Relaxed structures from a DFT study of these cases:
- dicarbonyl(methylcyclopentadienyl)(nitrosyl)molybdenum adsorbed on amorphous Al2O3 with 7.2 OH per nm²
- the reaction Mo(MeCp)(CO)2(NO) → Mo(MeCp)(CO)(NO)* + CO (Mo(MeCp)(CO)2(NO) = dicarbonyl(methylcyclopentadienyl)(nitrosyl)molybdenum) on amorphous Al2O3 with 7.2 OH per nm²
- the reaction O-H* + Mo(MeCp)(CO)2(NO) → O-Mo(CO)2(NO)* + MeCpH (Mo(MeCp)(CO)2(NO) = dicarbonyl(methylcyclopentadienyl)(nitrosyl)molybdenum) on amorphous Al2O3 with 7.2 OH per nm²

They can include metastable forms and reference structures, such as a clean host or a free molecule. Learned potentials proposed many of the starting structures, and made any amorphous part.

A slab (Al36C7H21MoNO63), relaxed in r2SCAN+rVV10 with the first 52 atoms held:
129
Lattice="10.3634 0 0 -0.0736 10.699 0 0 0 32.5" pbc="T T F"
H 0.559 4.656 6
H 9.607 0.713 6.198
H 5.632 10.403 6.731
O 0.467 5.129 6.828
O 9.748 10.666 6.761
H 9.216 6.821 7.071
O 5.081 10.394 7.52
H 5.85 3.325 7.611
H 1.074 0.032 7.696
O 8.667 6.339 7.703
O 9.895 2.857 7.856
O 7.309 9.059 7.923
O 7.394 1.112 8.008
O 5.21 2.731 8.013
O 2.407 3.369 8.13
Al 9.449 4.684 8.081
Al 1.776 5.05 8.104
O 2.843 6.349 8.106
Al 8.641 10.293 8.097
O 1.708 0.529 8.281
Al 1.059 2.227 8.485
Al 5.694 1.061 8.626
O 7.882 4.029 8.639
O 9.609 8.793 8.656
Al 8.473 2.212 8.85
Al 5.698 9.097 8.78
Al 8.071 7.672 8.858
O 3.776 9.044 9.201
Al 3.864 3.176 9.336
O 0.419 4.942 9.326
O 9.387 0.712 9.424
Al 3.141 7.388 9.432
O 4.031 1.361 9.509
O 6.329 7.542 9.528
Al 2.936 10.63 9.5
O 5.972 10.427 9.972
Al 6.879 4.149 10.114
O 0.801 2.328 10.245
O 5.134 4.168 10.174
Al 10.305 8.272 10.16
O 1.593 7.613 10.329
O 9.011 7.104 10.36
O 7.605 2.534 10.503
O 2.728 4.054 10.619
Al 0.226 0.58 10.739
O 4.096 6.629 10.674
Al 0.954 4.024 10.782
O 1.936 10.629 10.955
O 7.274 5.504 11.122
Al 5.875 6.843 11.183
O 9.971 9.604 11.252
Al 4.009 4.947 11.604
Al 5.887 10.108 11.642
Al 8.886 5.938 11.719
O 10.062 4.552 11.952
Al 8.012 1.805 12.082
Al 1.999 7.281 12.077
O 9.733 1.307 12.212
O 6.37 8.442 12.213
O 4.388 10.553 12.496
O 6.879 0.544 12.584
O 2.48 5.653 12.563
O 5.234 5.974 12.62
O 0.295 7.448 12.67
Al 2.556 10.394 12.681
O 4.501 3.583 12.782
Al 10.104 9.142 12.902
O 2.766 8.534 13.057
O 7.632 3.091 13.191
O 2.304 1.444 13.311
O 8.635 5.963 13.516
O 0.902 10.238 13.521
Al 0.396 1.224 13.712
Al 3.526 2.546 13.791
Al 6.026 3.358 13.78
Al 9.656 4.385 13.821
Al 7.081 8.475 13.898
Al 5.38 0.229 14.03
O 8.826 8.65 13.97
Al 2.262 5.407 14.293
Al 5.166 6.142 14.326
O 0.195 2.893 14.37
Al 9.951 7.035 14.436
O 5.081 1.912 14.495
O 0.563 5.507 14.552
H 1.605 3.347 14.762
O 2.573 3.709 14.786
O 6.634 9.983 14.799
O 6.007 4.699 14.916
O 3.512 6.55 14.879
O 6.495 7.147 14.873
Al 2.868 8.339 14.925
O 3.913 9.989 14.903
O 9.476 0.822 14.989
O 1.021 8.032 15.159
O 8.633 4.16 15.335
Al 7.591 5.626 15.414
Al 9.191 2.518 15.685
Al 8.058 10.622 15.674
O 8.946 6.801 15.947
H 3.949 10.022 15.877
H 0.916 8.193 16.105
O 7.667 1.589 16.314
H 8.659 7.629 16.383
O 3.034 8.601 16.69
H 6.902 1.947 16.764
O 8.409 9.426 16.88
H 0.567 3.152 17.124
O 10.089 2.706 17.251
O 7.096 5.438 17.301
H 3.168 7.851 17.269
H 9.022 9.624 17.588
N 7.862 4.704 17.943
H 0.036 0.552 18.381
Mo 9.01 3.717 18.846
C 10.22 5.248 18.95
O 0.507 6.191 19.118
H 7.479 1.047 19.392
C 0 0.489 19.473
H 1.027 0.535 19.835
H 9.876 10.217 19.756
C 8.135 1.748 19.887
C 9.539 1.594 20.04
C 7.748 2.947 20.565
H 6.741 3.323 20.659
C 10.02 2.694 20.782
H 0.688 2.856 21.059
C 8.915 3.545 21.122
H 8.955 4.418 21.753

A slab (Al36C2H13MoNO64), relaxed in r2SCAN+rVV10 with the first 52 atoms held:
117
Lattice="10.3634 0 0 -0.0736 10.699 0 0 0 32.5" pbc="T T F"
H 0.559 4.656 6
H 9.607 0.713 6.198
H 5.632 10.403 6.731
O 0.467 5.129 6.828
O 9.748 10.666 6.761
H 9.216 6.821 7.071
O 5.081 10.394 7.52
H 5.85 3.325 7.611
H 1.074 0.032 7.696
O 8.667 6.339 7.703
O 9.895 2.857 7.856
O 7.309 9.059 7.923
O 7.394 1.112 8.008
O 5.21 2.731 8.013
O 2.407 3.369 8.13
Al 9.449 4.684 8.081
Al 1.776 5.05 8.104
O 2.843 6.349 8.106
Al 8.641 10.293 8.097
O 1.708 0.529 8.281
Al 1.059 2.227 8.485
Al 5.694 1.061 8.626
O 7.882 4.029 8.639
O 9.609 8.793 8.656
Al 8.473 2.212 8.85
Al 5.698 9.097 8.78
Al 8.071 7.672 8.858
O 3.776 9.044 9.201
Al 3.864 3.176 9.336
O 0.419 4.942 9.326
O 9.387 0.712 9.424
Al 3.141 7.388 9.432
O 4.031 1.361 9.509
O 6.329 7.542 9.528
Al 2.936 10.63 9.5
O 5.972 10.427 9.972
Al 6.879 4.149 10.114
O 0.801 2.328 10.245
O 5.134 4.168 10.174
Al 10.305 8.272 10.16
O 1.593 7.613 10.329
O 9.011 7.104 10.36
O 7.605 2.534 10.503
O 2.728 4.054 10.619
Al 0.226 0.58 10.739
O 4.096 6.629 10.674
Al 0.954 4.024 10.782
O 1.936 10.629 10.955
O 7.274 5.504 11.122
Al 5.875 6.843 11.183
O 9.971 9.604 11.252
Al 4.009 4.947 11.604
Al 5.889 10.12 11.64
Al 8.892 5.935 11.701
O 10.053 4.544 11.952
Al 8.016 1.815 12.086
Al 1.988 7.263 12.085
O 9.745 1.327 12.214
O 6.371 8.448 12.192
O 4.388 10.537 12.491
O 6.893 0.552 12.57
O 2.474 5.644 12.57
O 5.235 5.969 12.621
O 0.266 7.418 12.664
Al 2.555 10.388 12.691
O 4.506 3.571 12.77
Al 10.092 9.118 12.896
O 2.734 8.528 13.066
O 7.638 3.12 13.183
O 2.305 1.422 13.33
O 8.608 5.923 13.51
O 0.879 10.217 13.533
Al 0.401 1.196 13.709
Al 3.492 2.585 13.833
Al 6.011 3.34 13.772
Al 9.667 4.363 13.805
Al 7.06 8.508 13.874
Al 5.338 0.233 14.039
O 8.812 8.614 13.958
O 0.286 2.907 14.348
Al 2.263 5.349 14.316
Al 5.124 6.142 14.326
O 5.08 1.915 14.485
O 0.543 5.507 14.529
Al 9.957 7.037 14.467
H 1.238 3.247 14.666
O 2.604 3.724 14.8
O 6.485 7.146 14.804
O 6.617 9.998 14.78
O 9.414 0.897 14.942
O 6.044 4.714 14.914
O 3.486 6.561 14.878
Al 2.848 8.335 14.943
O 3.88 9.993 14.89
Al 7.637 5.631 15.096
O 0.981 8.036 15.191
O 8.649 4.135 15.347
Al 8.034 10.645 15.665
Al 9.173 2.512 15.823
O 8.848 6.739 15.939
H 3.891 10.102 15.859
H 0.817 8.361 16.086
H 8.557 7.588 16.337
O 7.637 1.564 16.383
O 3.045 8.639 16.682
O 8.442 9.377 16.77
H 6.857 1.833 16.871
O 10.248 2.517 17.192
O 4.09 1.145 17.332
H 2.885 7.96 17.337
H 8.909 9.523 17.592
C 3.006 1.34 17.689
Mo 1.175 1.691 18.267
C 0.88 10.477 18.433
O 0.664 9.341 18.508
N 1.819 1.721 19.978
O 2.12 1.846 21.102

A slab (Al36C2H13MoNO64), relaxed in r2SCAN+rVV10 with the first 52 atoms held:
117
Lattice="10.3634 0 0 -0.0736 10.699 0 0 0 32.5" pbc="T T F"
H 0.559 4.656 6
H 9.607 0.713 6.198
H 5.632 10.403 6.731
O 0.467 5.129 6.828
O 9.748 10.666 6.761
H 9.216 6.821 7.071
O 5.081 10.394 7.52
H 5.85 3.325 7.611
H 1.074 0.032 7.696
O 8.667 6.339 7.703
O 9.895 2.857 7.856
O 7.309 9.059 7.923
O 7.394 1.112 8.008
O 5.21 2.731 8.013
O 2.407 3.369 8.13
Al 9.449 4.684 8.081
Al 1.776 5.05 8.104
O 2.843 6.349 8.106
Al 8.641 10.293 8.097
O 1.708 0.529 8.281
Al 1.059 2.227 8.485
Al 5.694 1.061 8.626
O 7.882 4.029 8.639
O 9.609 8.793 8.656
Al 8.473 2.212 8.85
Al 5.698 9.097 8.78
Al 8.071 7.672 8.858
O 3.776 9.044 9.201
Al 3.864 3.176 9.336
O 0.419 4.942 9.326
O 9.387 0.712 9.424
Al 3.141 7.388 9.432
O 4.031 1.361 9.509
O 6.329 7.542 9.528
Al 2.936 10.63 9.5
O 5.972 10.427 9.972
Al 6.879 4.149 10.114
O 0.801 2.328 10.245
O 5.134 4.168 10.174
Al 10.305 8.272 10.16
O 1.593 7.613 10.329
O 9.011 7.104 10.36
O 7.605 2.534 10.503
O 2.728 4.054 10.619
Al 0.226 0.58 10.739
O 4.096 6.629 10.674
Al 0.954 4.024 10.782
O 1.936 10.629 10.955
O 7.274 5.504 11.122
Al 5.875 6.843 11.183
O 9.971 9.604 11.252
Al 4.009 4.947 11.604
Al 5.892 10.124 11.647
Al 8.885 5.947 11.696
O 10.034 4.568 11.915
Al 8.018 1.818 12.085
Al 1.996 7.258 12.084
O 9.731 1.294 12.202
O 6.385 8.461 12.215
O 4.401 10.541 12.515
O 6.884 0.566 12.582
O 2.473 5.63 12.572
O 5.241 5.97 12.621
O 0.277 7.413 12.663
Al 2.572 10.382 12.687
O 4.486 3.588 12.811
Al 10.102 9.111 12.892
O 2.754 8.523 13.06
O 7.647 3.147 13.16
O 2.337 1.406 13.364
O 8.604 5.926 13.512
O 0.896 10.207 13.515
Al 0.415 1.181 13.683
Al 6.026 3.353 13.776
Al 9.625 4.359 13.756
Al 3.51 2.572 13.88
Al 7.086 8.533 13.906
O 8.839 8.608 13.97
Al 5.385 0.237 14.059
O 0.301 2.934 14.098
Al 2.264 5.35 14.316
Al 5.152 6.149 14.33
O 5.11 1.922 14.501
H 1.159 3.245 14.522
O 0.542 5.483 14.517
Al 9.977 7.029 14.465
O 6.504 7.159 14.819
O 6.698 10.051 14.823
O 9.475 0.942 14.947
O 2.61 3.718 14.884
O 6.071 4.721 14.92
O 3.504 6.544 14.859
Al 2.877 8.316 14.936
O 3.962 9.95 14.922
Al 7.663 5.623 15.119
O 1.015 8.017 15.175
O 8.683 4.109 15.344
Al 8.131 10.68 15.72
Al 9.341 2.541 15.884
O 8.88 6.726 15.948
H 3.988 9.972 15.899
H 0.919 8.241 16.111
H 8.61 7.577 16.356
O 7.886 1.568 16.599
O 3.026 8.558 16.694
O 0.433 2.716 16.791
O 8.58 9.378 16.776
H 7.13 1.831 17.13
Mo 2.22 3.337 17.236
H 3.278 7.815 17.246
C 3.803 2.226 17.426
O 4.753 1.571 17.571
N 3.36 4.711 17.569
H 8.916 9.567 17.653
O 4.02 5.668 17.79
C 1.966 3.158 19.178
O 1.866 3.071 20.317

A slab (Al36C8H21MoNO64), relaxed in r2SCAN+rVV10 with the first 52 atoms held:
131
Lattice="10.3634 0 0 -0.0736 10.699 0 0 0 32.5" pbc="T T F"
H 0.559 4.656 6
H 9.607 0.713 6.198
H 5.632 10.403 6.731
O 0.467 5.129 6.828
O 9.748 10.666 6.761
H 9.216 6.821 7.071
O 5.081 10.394 7.52
H 5.85 3.325 7.611
H 1.074 0.032 7.696
O 8.667 6.339 7.703
O 9.895 2.857 7.856
O 7.309 9.059 7.923
O 7.394 1.112 8.008
O 5.21 2.731 8.013
O 2.407 3.369 8.13
Al 9.449 4.684 8.081
Al 1.776 5.05 8.104
O 2.843 6.349 8.106
Al 8.641 10.293 8.097
O 1.708 0.529 8.281
Al 1.059 2.227 8.485
Al 5.694 1.061 8.626
O 7.882 4.029 8.639
O 9.609 8.793 8.656
Al 8.473 2.212 8.85
Al 5.698 9.097 8.78
Al 8.071 7.672 8.858
O 3.776 9.044 9.201
Al 3.864 3.176 9.336
O 0.419 4.942 9.326
O 9.387 0.712 9.424
Al 3.141 7.388 9.432
O 4.031 1.361 9.509
O 6.329 7.542 9.528
Al 2.936 10.63 9.5
O 5.972 10.427 9.972
Al 6.879 4.149 10.114
O 0.801 2.328 10.245
O 5.134 4.168 10.174
Al 10.305 8.272 10.16
O 1.593 7.613 10.329
O 9.011 7.104 10.36
O 7.605 2.534 10.503
O 2.728 4.054 10.619
Al 0.226 0.58 10.739
O 4.096 6.629 10.674
Al 0.954 4.024 10.782
O 1.936 10.629 10.955
O 7.274 5.504 11.122
Al 5.875 6.843 11.183
O 9.971 9.604 11.252
Al 4.009 4.947 11.604
Al 5.898 10.122 11.644
Al 8.89 5.942 11.699
O 10.031 4.54 11.928
Al 8.026 1.812 12.078
Al 1.988 7.252 12.084
O 9.746 1.315 12.21
O 6.38 8.452 12.206
O 4.399 10.535 12.5
O 6.904 0.556 12.568
O 2.465 5.624 12.575
O 5.24 5.964 12.617
O 0.258 7.403 12.653
Al 2.568 10.38 12.694
O 4.48 3.587 12.795
Al 10.097 9.106 12.895
O 2.741 8.519 13.055
O 7.669 3.14 13.167
O 2.311 1.428 13.35
O 8.589 5.911 13.51
O 0.89 10.206 13.525
Al 0.402 1.174 13.699
Al 6.027 3.349 13.746
Al 9.599 4.334 13.765
Al 3.502 2.579 13.866
Al 7.072 8.513 13.896
O 8.824 8.615 13.971
Al 5.349 0.221 14.057
O 0.269 2.903 14.26
Al 2.25 5.357 14.327
Al 5.138 6.139 14.326
O 5.11 1.917 14.454
O 0.521 5.458 14.491
Al 9.963 7.007 14.457
H 1.156 3.238 14.61
O 6.49 7.146 14.812
O 6.652 10.023 14.804
O 9.434 0.908 14.949
O 2.624 3.726 14.902
O 6.058 4.704 14.898
O 3.497 6.545 14.851
Al 2.863 8.317 14.939
O 3.884 9.99 14.893
Al 7.639 5.621 15.124
O 1.004 7.99 15.16
O 8.655 4.103 15.364
Al 8.089 10.631 15.706
Al 9.254 2.513 15.865
O 8.86 6.719 15.927
H 3.838 10.131 15.861
H 2.563 1.258 16.064
H 0.907 8.105 16.118
H 8.61 7.565 16.357
O 7.81 1.523 16.57
H 4.908 2.502 16.678
O 3.064 8.573 16.669
O 8.562 9.35 16.774
O 0.213 2.657 17.021
C 2.965 1.433 17.057
H 7.107 1.758 17.183
Mo 2.324 3.802 17.273
H 2.97 7.876 17.317
C 4.228 2.041 17.379
N 1.437 5.368 17.402
C 3.972 4.791 17.549
H 0.402 1.909 17.598
O 0.922 6.412 17.615
O 4.925 5.418 17.748
H 8.572 9.469 17.724
C 2.542 0.73 18.216
H 1.662 0.102 18.282
C 4.535 1.72 18.724
H 6.256 2.995 18.917
C 3.498 0.917 19.221
C 2.183 3.746 19.232
C 5.734 2.209 19.472
H 6.449 1.406 19.682
H 3.428 0.542 20.234
H 5.463 2.639 20.44
O 2.115 3.795 20.376
